Relaxed structures from a DFT study of P at the Σ7 (321)[-111] symmetric tilt grain boundary in bcc W

They can include metastable forms and reference structures, such as a clean host or a free molecule. Learned potentials proposed many of the starting structures, and made any amorphous part.

A periodic cell (PW150), relaxed in r2SCAN with the first 20 atoms held:
151
Lattice="7.3185 6.8458 0 -6.4037 6.8458 0 0 0 25.9923" pbc="T T T"
W 0.449 1.199 0.609
W -3.21 8.045 0.609
W -0.466 8.045 0.609
W 2.279 8.045 0.609
W 5.023 8.045 0.609
W -3.27 3.723 1.105
W -0.526 3.723 1.105
W 2.218 3.723 1.105
W -1.441 10.569 1.105
W 1.303 10.569 1.105
W -4.956 8.118 24.26
W -2.211 8.118 24.26
W 0.534 8.118 24.26
W 3.278 8.118 24.26
W 6.022 8.118 24.26
W -4.142 5.716 25.335
W -1.397 5.716 25.335
W 1.347 5.716 25.335
W 4.092 5.716 25.335
W 0.432 12.562 25.335
W -4.146 6.093 2.144
W -1.401 6.094 2.144
W 1.345 6.095 2.144
W 4.089 6.095 2.145
W 0.429 12.939 2.144
W -1.39 1.745 3.006
W 1.356 1.744 3.003
W -2.304 8.591 3.005
W 0.442 8.592 3.005
W 3.185 8.592 3.008
W -2.316 4.159 3.765
W 0.429 4.158 3.759
W 3.176 4.16 3.762
W -0.483 11.006 3.764
W 2.259 11.006 3.766
W -5.974 6.608 4.656
W -3.228 6.609 4.656
W -0.483 6.611 4.654
W 2.262 6.614 4.654
W 5.006 6.611 4.657
W -0.482 2.22 5.492
W 2.268 2.222 5.49
W -1.388 9.07 5.491
W 1.351 9.073 5.502
W 4.094 9.07 5.499
W -4.135 4.656 6.319
W -1.393 4.655 6.309
W 1.357 4.659 6.303
W 4.105 4.662 6.31
W 0.442 11.505 6.319
W -5.04 7.112 7.173
W -2.295 7.117 7.169
W 0.449 7.126 7.168
W 3.195 7.127 7.176
W 5.933 7.12 7.18
W 0.456 2.709 8.01
W -3.18 9.553 8.008
W -2.291 2.718 8.063
W -0.457 9.565 8.051
W 2.288 9.57 8.062
W -3.215 5.141 8.831
W 5.028 5.145 8.829
W -0.476 5.151 8.792
W 2.288 5.166 8.795
W 1.36 11.989 8.839
W -0.448 0.779 9.713
W -4.093 7.599 9.698
W -1.355 7.633 9.706
W 4.122 7.627 9.732
W 1.388 7.661 9.705
W 1.475 3.158 10.429
W -1.347 3.185 10.646
W -2.234 10.023 10.665
W 0.495 10.028 10.702
W 3.244 10.026 10.72
W -2.34 5.638 11.235
W 3.169 5.623 11.223
W 0.435 5.702 11.178
W -5.087 5.616 11.253
W 5.894 5.62 11.252
W 0.51 1.168 12.342
W -3.146 8.001 12.328
W -0.406 8.005 12.347
W 2.333 7.994 12.35
W 5.074 7.993 12.364
P 0.501 3.704 12.492
W -4.096 5.61 13.601
W -1.36 5.577 13.602
W 4.11 5.626 13.603
W 0.456 12.474 13.604
W 1.394 5.668 13.666
W -1.349 9.946 14.132
W 1.394 9.952 14.135
W 2.346 3.08 14.23
W 4.108 9.935 14.179
W -0.536 3.058 14.424
W 0.467 0.699 15.19
W -3.181 7.551 15.165
W -0.458 7.563 15.157
W 2.294 7.588 15.182
W 5.029 7.553 15.199
W 3.205 5.087 16.04
W -0.456 11.927 16.027
W 2.292 11.933 16.027
W -2.292 5.09 16.056
W 0.461 5.096 16.08
W 1.391 2.661 16.835
W -2.267 9.511 16.806
W 0.464 9.518 16.795
W 3.201 9.52 16.814
W -1.384 2.652 16.885
W -4.097 7.069 17.697
W -1.354 7.071 17.695
W 1.387 7.076 17.702
W 4.128 7.062 17.703
W 6.878 7.058 17.708
W -3.19 4.622 18.549
W 2.307 4.615 18.547
W -1.355 11.46 18.539
W 1.388 11.462 18.539
W -0.443 4.619 18.563
W 0.481 2.187 19.369
W -3.178 9.034 19.36
W -0.438 9.036 19.355
W 2.302 9.036 19.36
W 5.045 9.033 19.375
W -5.014 6.579 20.218
W -2.271 6.58 20.217
W 0.474 6.581 20.22
W 3.217 6.577 20.22
W 5.962 6.575 20.219
W -1.359 4.142 21.101
W 1.389 4.142 21.1
W 4.133 4.142 21.095
W 0.472 10.988 21.093
W 3.214 10.989 21.1
W -0.426 1.718 21.867
W -4.083 8.565 21.864
W -1.34 8.566 21.862
W 1.402 8.566 21.863
W 4.146 8.564 21.867
W -3.194 6.088 22.746
W -0.45 6.088 22.747
W 2.295 6.087 22.748
W 5.04 6.085 22.747
W 1.38 12.932 22.746
W -2.301 3.697 23.723
W 0.444 3.697 23.72
W 3.189 3.697 23.722
W -0.471 10.543 23.72
W 2.274 10.543 23.718

A periodic cell (PW149), relaxed in r2SCAN with the first 20 atoms held:
150
Lattice="7.3185 6.8458 0 -6.4037 6.8458 0 0 0 25.9923" pbc="T T T"
W 0.449 1.199 0.609
W -3.21 8.045 0.609
W -0.466 8.045 0.609
W 2.279 8.045 0.609
W 5.023 8.045 0.609
W -3.27 3.723 1.105
W -0.526 3.723 1.105
W 2.218 3.723 1.105
W -1.441 10.569 1.105
W 1.303 10.569 1.105
W -4.956 8.118 24.26
W -2.211 8.118 24.26
W 0.534 8.118 24.26
W 3.278 8.118 24.26
W 6.022 8.118 24.26
W -4.142 5.716 25.335
W -1.397 5.716 25.335
W 1.347 5.716 25.335
W 4.092 5.716 25.335
W 0.432 12.562 25.335
W -4.157 6.083 2.159
W -1.413 6.082 2.158
W 1.332 6.083 2.159
W 4.076 6.082 2.159
W 0.416 12.928 2.159
W -1.403 1.726 3.026
W 1.342 1.726 3.026
W -2.318 8.572 3.025
W 0.427 8.571 3.025
W 3.172 8.571 3.025
W -2.331 4.137 3.787
W 0.414 4.136 3.788
W 3.158 4.137 3.789
W -0.502 10.982 3.787
W 2.242 10.982 3.787
W -5.996 6.581 4.684
W -3.251 6.581 4.682
W -0.504 6.582 4.686
W 2.24 6.58 4.687
W 4.982 6.582 4.687
W -0.503 2.189 5.534
W 2.24 2.189 5.532
W -1.418 9.034 5.532
W 1.329 9.033 5.531
W 4.07 9.032 5.533
W -1.417 4.616 6.35
W -4.164 4.617 6.351
W 1.33 4.619 6.36
W 4.073 4.618 6.357
W 0.409 11.465 6.353
W -5.075 7.074 7.214
W -2.329 7.073 7.209
W 0.421 7.069 7.214
W 3.164 7.07 7.226
W 5.904 7.071 7.217
W -2.325 2.662 8.097
W 0.418 2.67 8.097
W -3.242 9.518 8.092
W -0.489 9.51 8.09
W 2.251 9.509 8.091
W -3.248 5.088 8.866
W -0.498 5.092 8.877
W 2.249 5.091 8.897
W 4.974 5.091 8.895
W 1.311 11.938 8.883
W -4.149 7.57 9.743
W -1.397 7.565 9.736
W -0.491 0.718 9.761
W 1.359 7.551 9.759
W 4.087 7.557 9.773
W -1.378 3.119 10.737
W 1.369 3.133 10.731
W -2.291 9.959 10.694
W 0.452 9.962 10.714
W 3.201 9.972 10.715
W -5.119 5.548 11.278
W 5.841 5.524 11.319
W -2.374 5.553 11.273
W 0.374 5.565 11.277
W 3.155 5.544 11.44
W 0.468 1.129 12.336
W -3.197 7.962 12.323
W -0.459 7.979 12.342
W 2.27 8.008 12.339
W 5.027 7.947 12.357
W -4.112 5.672 13.612
W -1.36 5.669 13.608
W 1.4 5.679 13.6
W 0.483 12.552 13.627
P 4.257 5.708 13.652
W -1.309 10.039 14.016
W -0.396 3.145 14.097
W 2.337 3.156 14.082
W 1.43 10.027 14.099
W 4.175 9.993 14.089
W -3.156 7.641 15.131
W -0.421 7.649 15.128
W 2.316 7.645 15.119
W 5.067 7.61 15.122
W 0.512 0.802 15.151
W 3.255 5.142 15.922
W -2.253 5.138 16.004
W 0.492 5.137 16.004
W -0.425 11.983 15.997
W 2.326 11.987 16.015
W -2.241 9.584 16.745
W -1.331 2.722 16.766
W 1.422 2.736 16.76
W 0.507 9.568 16.753
W 3.253 9.567 16.762
W 1.427 7.116 17.642
W 4.165 7.113 17.644
W -4.063 7.125 17.66
W -1.322 7.126 17.654
W 6.913 7.124 17.66
W -3.155 4.662 18.506
W -0.409 4.665 18.499
W 2.337 4.665 18.496
W -1.332 11.509 18.496
W 1.412 11.51 18.497
W 0.503 2.232 19.323
W -3.156 9.079 19.318
W -0.411 9.074 19.318
W 2.331 9.073 19.321
W 5.076 9.075 19.321
W -4.992 6.616 20.186
W -2.247 6.616 20.183
W 0.497 6.614 20.181
W 3.241 6.616 20.178
W 5.984 6.614 20.184
W -1.338 4.171 21.065
W 1.406 4.172 21.061
W 4.151 4.17 21.06
W 0.489 11.017 21.062
W 3.234 11.016 21.063
W -0.414 1.744 21.844
W -4.073 8.59 21.843
W -1.33 8.589 21.843
W 1.415 8.589 21.842
W 4.16 8.588 21.843
W -3.182 6.105 22.726
W -0.437 6.105 22.723
W 2.307 6.104 22.723
W 5.049 6.106 22.723
W 1.391 12.951 22.725
W -2.295 3.707 23.697
W 0.45 3.707 23.699
W 3.195 3.708 23.696
W -0.465 10.553 23.696
W 2.279 10.553 23.697

A periodic cell (PW149), relaxed in r2SCAN with the first 20 atoms held:
150
Lattice="7.3185 6.8458 0 -6.4037 6.8458 0 0 0 25.9923" pbc="T T T"
W 0.449 1.199 0.609
W -3.21 8.045 0.609
W -0.466 8.045 0.609
W 2.279 8.045 0.609
W 5.023 8.045 0.609
W -3.27 3.723 1.105
W -0.526 3.723 1.105
W 2.218 3.723 1.105
W -1.441 10.569 1.105
W 1.303 10.569 1.105
W -4.956 8.118 24.26
W -2.211 8.118 24.26
W 0.534 8.118 24.26
W 3.278 8.118 24.26
W 6.022 8.118 24.26
W -4.142 5.716 25.335
W -1.397 5.716 25.335
W 1.347 5.716 25.335
W 4.092 5.716 25.335
W 0.432 12.562 25.335
W -4.154 6.094 2.159
W -1.41 6.094 2.16
W 1.335 6.094 2.161
W 4.078 6.093 2.161
W 0.419 12.94 2.16
W -1.4 1.745 3.024
W 1.345 1.745 3.025
W -2.314 8.591 3.025
W 0.43 8.591 3.026
W 3.175 8.59 3.025
W -2.326 4.159 3.787
W 0.418 4.159 3.786
W 3.163 4.159 3.793
W -0.497 11.004 3.791
W 2.247 11.005 3.788
W -5.989 6.61 4.683
W -3.243 6.612 4.684
W -0.498 6.61 4.687
W 2.245 6.61 4.689
W 4.989 6.61 4.686
W -0.496 2.226 5.533
W 2.249 2.227 5.537
W -1.411 9.069 5.538
W 1.333 9.067 5.534
W 4.077 9.067 5.535
W -4.155 4.656 6.348
W -1.408 4.656 6.349
W 1.339 4.659 6.356
W 4.077 4.656 6.356
W 0.415 11.504 6.358
W -5.06 7.123 7.211
W -2.321 7.124 7.214
W 0.425 7.117 7.217
W 3.172 7.112 7.225
W 5.919 7.121 7.209
W -2.321 2.706 8.094
W 0.437 2.725 8.1
W -3.227 9.576 8.113
W -0.476 9.555 8.105
W 2.263 9.558 8.096
W -0.502 5.139 8.846
W -3.242 5.141 8.86
W 2.262 5.145 8.91
W 5.002 5.145 8.874
W 1.337 11.987 8.861
W -0.462 0.795 9.744
W -4.132 7.639 9.749
W -1.401 7.646 9.754
W 1.368 7.627 9.761
W 4.106 7.609 9.77
W -1.358 3.182 10.723
W 0.462 10.022 10.736
W 3.214 10.013 10.74
W 1.387 3.194 10.772
W -2.287 10.056 10.796
W 0.345 5.624 11.239
P 2.967 5.623 11.237
W -5.115 5.602 11.254
W -2.37 5.611 11.254
W 5.853 5.616 11.257
W 0.49 1.143 12.344
W -0.416 7.977 12.347
W 2.34 7.96 12.332
W 5.1 8.004 12.343
W -3.176 7.978 12.353
W 1.392 5.581 13.541
W 4.101 5.557 13.455
W -4.103 5.614 13.59
W -1.351 5.607 13.588
W 0.464 12.47 13.578
W -0.403 3.089 14.103
W 2.337 3.079 14.118
W -1.312 9.945 14.061
W 1.441 9.942 14.071
W 4.176 9.94 14.1
W 0.487 0.718 15.141
W -3.159 7.568 15.146
W -0.412 7.564 15.132
W 2.322 7.562 15.111
W 5.045 7.552 15.11
W 3.239 5.081 15.949
W -2.258 5.084 16
W 0.493 5.086 15.985
W -0.446 11.929 15.971
W 2.31 11.931 15.996
W -1.337 2.668 16.76
W 1.41 2.673 16.765
W -2.247 9.521 16.758
W 0.495 9.517 16.752
W 3.237 9.514 16.754
W 1.42 7.067 17.645
W 4.156 7.066 17.64
W -4.074 7.071 17.66
W -1.325 7.072 17.658
W 6.899 7.071 17.651
W -3.163 4.619 18.503
W -0.417 4.619 18.5
W 2.328 4.621 18.497
W -1.336 11.467 18.493
W 1.407 11.466 18.496
W 0.495 2.19 19.322
W -3.162 9.038 19.321
W -0.417 9.037 19.32
W 2.325 9.036 19.318
W 5.069 9.035 19.319
W -4.999 6.582 20.185
W -2.253 6.582 20.184
W 0.493 6.582 20.182
W 3.236 6.582 20.18
W 5.978 6.581 20.182
W -1.342 4.144 21.064
W 1.403 4.144 21.06
W 4.146 4.145 21.063
W 0.486 10.99 21.064
W 3.231 10.99 21.063
W -0.418 1.721 21.843
W -4.076 8.567 21.843
W -1.332 8.566 21.843
W 1.413 8.566 21.843
W 4.156 8.566 21.842
W -3.185 6.09 22.727
W -0.439 6.09 22.725
W 2.304 6.09 22.726
W 5.048 6.091 22.726
W 1.389 12.936 22.726
W -2.296 3.7 23.701
W 0.448 3.7 23.7
W 3.193 3.7 23.697
W -0.466 10.545 23.7
W 2.278 10.545 23.699

A periodic cell (PW150), relaxed in r2SCAN with the first 20 atoms held:
151
Lattice="7.3185 6.8458 0 -6.4037 6.8458 0 0 0 25.9923" pbc="T T T"
W 0.449 1.199 0.609
W -3.21 8.045 0.609
W -0.466 8.045 0.609
W 2.279 8.045 0.609
W 5.023 8.045 0.609
W -3.27 3.723 1.105
W -0.526 3.723 1.105
W 2.218 3.723 1.105
W -1.441 10.569 1.105
W 1.303 10.569 1.105
W -4.956 8.118 24.26
W -2.211 8.118 24.26
W 0.534 8.118 24.26
W 3.278 8.118 24.26
W 6.022 8.118 24.26
W -4.142 5.716 25.335
W -1.397 5.716 25.335
W 1.347 5.716 25.335
W 4.092 5.716 25.335
W 0.432 12.562 25.335
W -4.146 6.067 2.142
W -1.401 6.066 2.142
W 1.343 6.068 2.142
W 4.087 6.067 2.141
W 0.428 12.912 2.141
W -1.39 1.698 3.007
W 1.355 1.697 3.005
W -2.302 8.543 3.007
W 0.442 8.543 3.008
W 3.186 8.544 3.008
W -2.317 4.105 3.759
W 0.429 4.103 3.759
W 3.174 4.104 3.759
W 2.258 10.95 3.759
W -0.486 10.95 3.76
W -5.974 6.537 4.653
W -3.23 6.537 4.655
W -0.486 6.539 4.655
W 2.257 6.538 4.653
W 5.002 6.537 4.651
W -0.48 2.139 5.49
W 2.268 2.135 5.489
W -1.393 8.981 5.492
W 1.35 8.985 5.494
W 4.091 8.984 5.496
W -4.135 4.561 6.316
W -1.391 4.563 6.313
W 1.351 4.561 6.308
W 4.097 4.561 6.308
W 0.438 11.406 6.311
W -5.044 7.001 7.165
W -2.293 7.002 7.172
W 0.445 7.005 7.177
W 3.184 7.006 7.169
W 5.931 7.001 7.163
W -2.297 2.587 8.026
W 0.449 2.588 8.014
W -3.198 9.432 8.015
W -0.455 9.436 8.027
W 2.272 9.437 8.044
W -3.205 5.01 8.84
W -0.466 5.015 8.838
W 2.271 5.019 8.825
W 5.021 5.021 8.823
W 1.367 11.859 8.837
W -0.45 0.611 9.687
W -4.094 7.452 9.679
W -1.35 7.459 9.714
W 1.371 7.477 9.72
W 4.109 7.482 9.693
W 1.374 3.013 10.535
W -1.376 3.023 10.576
W -2.224 9.885 10.555
W 3.211 9.888 10.628
W 0.486 9.891 10.652
W -5.06 5.446 11.29
W -2.312 5.42 11.311
W 0.438 5.437 11.315
W 3.171 5.474 11.252
W -0.506 12.303 11.257
W 0.487 1.04 12.206
W -3.122 7.889 12.216
W 5.025 7.909 12.226
W -0.397 7.93 12.309
W 2.318 7.94 12.32
W 2.531 3.425 12.952
W -0.556 3.308 13.181
W 4.119 5.779 13.641
W 0.425 12.607 13.629
W -4.158 5.82 13.668
W -1.429 5.819 13.692
W 1.34 5.764 13.711
W -1.311 10.034 14.027
W 4.128 10.106 14.015
W 1.415 10.059 14.059
P 1.176 3.367 14.806
W 0.442 0.918 15.149
W -3.215 7.847 15.129
W 5.057 7.78 15.103
W -0.452 7.743 15.182
W 2.313 7.726 15.166
W 3.205 5.177 16.037
W -0.468 12.058 16.019
W 2.268 12.068 16.03
W -2.319 5.236 16.062
W 0.398 5.273 16.15
W -1.368 2.81 16.811
W -2.238 9.646 16.847
W 0.487 9.646 16.783
W 3.227 9.65 16.767
W 1.406 2.772 17.03
W -4.089 7.176 17.697
W -1.362 7.204 17.706
W 1.4 7.198 17.703
W 4.137 7.17 17.659
W 6.879 7.188 17.673
W -3.194 4.724 18.538
W -1.34 11.569 18.539
W 1.389 11.569 18.53
W -0.455 4.721 18.585
W 2.321 4.74 18.573
W 2.318 9.132 19.344
W 5.049 9.125 19.339
W 0.468 2.267 19.414
W -3.169 9.123 19.395
W -0.425 9.129 19.359
W -5.012 6.651 20.216
W -2.27 6.658 20.224
W 0.478 6.665 20.22
W 3.231 6.665 20.212
W 5.965 6.659 20.208
W -1.361 4.202 21.099
W 1.392 4.207 21.11
W 4.14 4.207 21.095
W 0.477 11.05 21.083
W 3.218 11.046 21.088
W -0.434 1.769 21.874
W -4.085 8.618 21.875
W -1.335 8.62 21.869
W 1.408 8.622 21.863
W 4.149 8.619 21.862
W -3.192 6.121 22.741
W -0.445 6.123 22.744
W 2.302 6.125 22.741
W 5.045 6.121 22.739
W 1.383 12.966 22.74
W -2.302 3.716 23.714
W 0.444 3.717 23.717
W 3.191 3.717 23.716
W -0.469 10.562 23.713
W 2.275 10.561 23.709

A periodic cell (PW150), relaxed in r2SCAN with the first 20 atoms held:
151
Lattice="7.3185 6.8458 0 -6.4037 6.8458 0 0 0 25.9923" pbc="T T T"
W 0.449 1.199 0.609
W -3.21 8.045 0.609
W -0.466 8.045 0.609
W 2.279 8.045 0.609
W 5.023 8.045 0.609
W -3.27 3.723 1.105
W -0.526 3.723 1.105
W 2.218 3.723 1.105
W -1.441 10.569 1.105
W 1.303 10.569 1.105
W -4.956 8.118 24.26
W -2.211 8.118 24.26
W 0.534 8.118 24.26
W 3.278 8.118 24.26
W 6.022 8.118 24.26
W -4.142 5.716 25.335
W -1.397 5.716 25.335
W 1.347 5.716 25.335
W 4.092 5.716 25.335
W 0.432 12.562 25.335
W -4.15 6.084 2.142
W -1.406 6.083 2.143
W 1.338 6.085 2.143
W 4.082 6.085 2.142
W 0.424 12.929 2.14
W -1.396 1.728 3.004
W 1.347 1.727 3.003
W -2.307 8.574 3.004
W 0.436 8.574 3.005
W 3.18 8.575 3.006
W -2.324 4.141 3.758
W 0.421 4.139 3.758
W 3.167 4.14 3.757
W -0.492 10.987 3.76
W 2.251 10.986 3.762
W 4.995 6.585 4.65
W -5.983 6.584 4.652
W -3.238 6.583 4.652
W -0.494 6.586 4.654
W 2.25 6.587 4.653
W -0.494 2.194 5.489
W 2.258 2.191 5.486
W -1.399 9.037 5.488
W 1.342 9.041 5.495
W 4.081 9.041 5.498
W -4.145 4.623 6.313
W -1.404 4.626 6.312
W 1.342 4.626 6.3
W 4.089 4.625 6.305
W 0.428 11.469 6.311
W -5.056 7.072 7.16
W -2.306 7.076 7.169
W 0.436 7.081 7.174
W 3.178 7.085 7.169
W 5.92 7.078 7.169
W -2.313 2.675 8.046
W 0.432 2.667 8.001
W -3.207 9.512 8.007
W -0.464 9.517 8.029
W 2.264 9.521 8.056
W -3.224 5.096 8.835
W -0.483 5.101 8.823
W 2.265 5.112 8.802
W 5.011 5.106 8.818
W 1.35 11.945 8.83
W -0.472 0.725 9.693
W -4.11 7.551 9.681
W -1.363 7.566 9.704
W 1.361 7.576 9.719
W 4.105 7.591 9.706
W 1.344 3.112 10.462
W -1.373 3.133 10.64
W -2.226 9.984 10.567
W 0.477 9.982 10.675
W 3.219 9.988 10.679
W -5.1 5.564 11.25
W 3.17 5.595 11.22
W 5.888 5.572 11.24
W 0.417 5.53 11.276
W -2.334 5.559 11.267
W -3.16 7.962 12.234
W 0.487 1.156 12.275
W -0.426 7.989 12.318
W 2.322 8.005 12.329
W 5.079 8.006 12.32
W 2.329 3.585 12.79
W -4.124 5.697 13.607
W -1.376 5.693 13.638
W 4.132 5.768 13.62
W 0.458 12.547 13.607
W 1.33 5.827 13.664
W -0.339 3.194 14.134
W -1.341 9.995 14.083
W 1.407 10.008 14.093
W 4.212 10.007 14.101
P 2.499 2.927 14.933
W 0.487 0.791 15.156
W -3.144 7.536 15.243
W -0.435 7.655 15.173
W 2.335 7.686 15.189
W 5.078 7.661 15.162
W -2.271 5.122 16.045
W 3.208 5.131 16.03
W -0.441 11.988 16.02
W 2.297 11.97 16.025
W 0.455 5.171 16.074
W -1.346 2.722 16.812
W 0.491 9.574 16.798
W 3.235 9.574 16.794
W 1.357 2.701 16.943
W -2.218 9.552 16.86
W -4.082 7.091 17.724
W -1.327 7.103 17.715
W 1.409 7.124 17.702
W 4.153 7.11 17.688
W 6.89 7.107 17.687
W -3.173 4.654 18.549
W -1.335 11.508 18.54
W 1.402 11.502 18.535
W -0.434 4.658 18.564
W 2.324 4.666 18.563
W 0.477 2.213 19.399
W -3.167 9.066 19.381
W -0.422 9.069 19.359
W 2.32 9.07 19.352
W 5.059 9.066 19.36
W -5.01 6.604 20.224
W -2.259 6.606 20.224
W 0.488 6.61 20.223
W 3.232 6.612 20.214
W 5.971 6.605 20.217
W -1.351 4.164 21.101
W 1.396 4.166 21.106
W 4.142 4.165 21.098
W 0.48 11.01 21.092
W 3.224 11.008 21.095
W -0.424 1.738 21.874
W -4.079 8.582 21.872
W -1.332 8.586 21.867
W 1.411 8.586 21.863
W 4.153 8.585 21.865
W -3.19 6.098 22.746
W -0.444 6.1 22.747
W 2.302 6.101 22.746
W 5.045 6.099 22.744
W 1.384 12.943 22.746
W -2.3 3.703 23.721
W 0.446 3.704 23.719
W 3.191 3.704 23.721
W -0.468 10.549 23.72
W 2.275 10.548 23.719

A periodic cell (PW149), relaxed in r2SCAN with the first 20 atoms held:
150
Lattice="7.3185 6.8458 0 -6.4037 6.8458 0 0 0 25.9923" pbc="T T T"
W 0.449 1.199 0.609
W -3.21 8.045 0.609
W -0.466 8.045 0.609
W 2.279 8.045 0.609
W 5.023 8.045 0.609
W -3.27 3.723 1.105
W -0.526 3.723 1.105
W 2.218 3.723 1.105
W -1.441 10.569 1.105
W 1.303 10.569 1.105
W -4.956 8.118 24.26
W -2.211 8.118 24.26
W 0.534 8.118 24.26
W 3.278 8.118 24.26
W 6.022 8.118 24.26
W -4.142 5.716 25.335
W -1.397 5.716 25.335
W 1.347 5.716 25.335
W 4.092 5.716 25.335
W 0.432 12.562 25.335
W -4.153 6.084 2.152
W -1.407 6.084 2.153
W 1.337 6.084 2.152
W 4.082 6.085 2.152
W 0.422 12.93 2.153
W -1.397 1.729 3.018
W 1.348 1.728 3.017
W -2.312 8.573 3.017
W 0.433 8.574 3.017
W 3.177 8.574 3.018
W -2.324 4.14 3.778
W 0.42 4.14 3.778
W 3.164 4.139 3.775
W -0.494 10.985 3.777
W 2.25 10.986 3.778
W -5.986 6.585 4.671
W -3.241 6.585 4.673
W -0.497 6.585 4.673
W 2.247 6.586 4.673
W 4.992 6.585 4.671
W -0.494 2.194 5.516
W 2.25 2.193 5.517
W -1.407 9.038 5.517
W 1.337 9.04 5.518
W 4.08 9.04 5.519
W -4.15 4.623 6.336
W -1.406 4.622 6.34
W 1.338 4.624 6.335
W 4.083 4.625 6.333
W 0.424 11.469 6.332
W -5.06 7.079 7.195
W -2.315 7.078 7.196
W 0.431 7.079 7.199
W 3.174 7.081 7.197
W 5.918 7.083 7.195
W -2.309 2.674 8.079
W 0.438 2.677 8.081
W -3.22 9.519 8.064
W -0.476 9.515 8.069
W 2.265 9.517 8.078
W 5.005 5.099 8.844
W -3.233 5.096 8.86
W -0.488 5.102 8.858
W 2.254 5.101 8.852
W 1.343 11.939 8.85
W -0.473 0.725 9.73
W -4.123 7.573 9.724
W -1.377 7.572 9.732
W 1.365 7.571 9.742
W 4.102 7.569 9.739
W -1.364 3.12 10.701
W 1.386 3.143 10.654
W -2.257 9.968 10.656
W 0.483 9.958 10.704
W 3.216 9.964 10.716
W -5.1 5.542 11.264
W 5.878 5.545 11.26
W -2.348 5.557 11.273
W 0.401 5.567 11.285
W 3.151 5.552 11.265
W 0.464 1.084 12.279
W -3.176 7.961 12.28
W 5.044 7.955 12.339
W 2.306 7.92 12.361
W -0.423 7.958 12.359
W 1.44 5.394 13.647
W -1.342 5.629 13.623
W 4.161 5.643 13.626
W -4.113 5.653 13.618
W 0.466 12.509 13.615
P 1.97 2.676 13.792
W -0.472 3.111 14.119
W -1.296 9.981 14.129
W 1.381 9.976 14.108
W 4.163 9.969 14.1
W -0.427 7.602 15.144
W 2.288 7.577 15.125
W -3.179 7.652 15.146
W 0.484 0.782 15.159
W 5.047 7.605 15.158
W -2.28 5.129 16.018
W 3.221 5.127 16.041
W -0.433 11.969 16.022
W 2.307 11.969 16.013
W 0.466 5.139 16.066
W -1.349 2.709 16.783
W 1.408 2.73 16.79
W -2.244 9.566 16.802
W 0.5 9.551 16.782
W 3.231 9.552 16.768
W -4.077 7.117 17.668
W -1.336 7.109 17.672
W 1.412 7.115 17.68
W 4.149 7.1 17.669
W 6.898 7.105 17.67
W -3.173 4.653 18.517
W -0.435 4.657 18.529
W 2.32 4.654 18.529
W -1.329 11.497 18.53
W 1.409 11.498 18.52
W 0.494 2.224 19.328
W -3.165 9.066 19.345
W -0.422 9.066 19.34
W 2.326 9.065 19.335
W 5.065 9.066 19.336
W -5.001 6.609 20.194
W -2.258 6.607 20.199
W 0.486 6.609 20.202
W 3.234 6.606 20.2
W 5.977 6.611 20.2
W -1.348 4.162 21.08
W 1.398 4.165 21.077
W 4.145 4.165 21.081
W 0.486 11.009 21.077
W 3.227 11.011 21.075
W -0.418 1.737 21.852
W -4.081 8.584 21.852
W -1.333 8.584 21.854
W 1.413 8.584 21.853
W 4.155 8.583 21.852
W -3.187 6.101 22.732
W -0.442 6.101 22.735
W 2.302 6.1 22.734
W 5.049 6.1 22.733
W 1.388 12.946 22.732
W -2.296 3.704 23.702
W 0.447 3.703 23.707
W 3.191 3.705 23.707
W -0.467 10.55 23.708
W 2.278 10.551 23.706
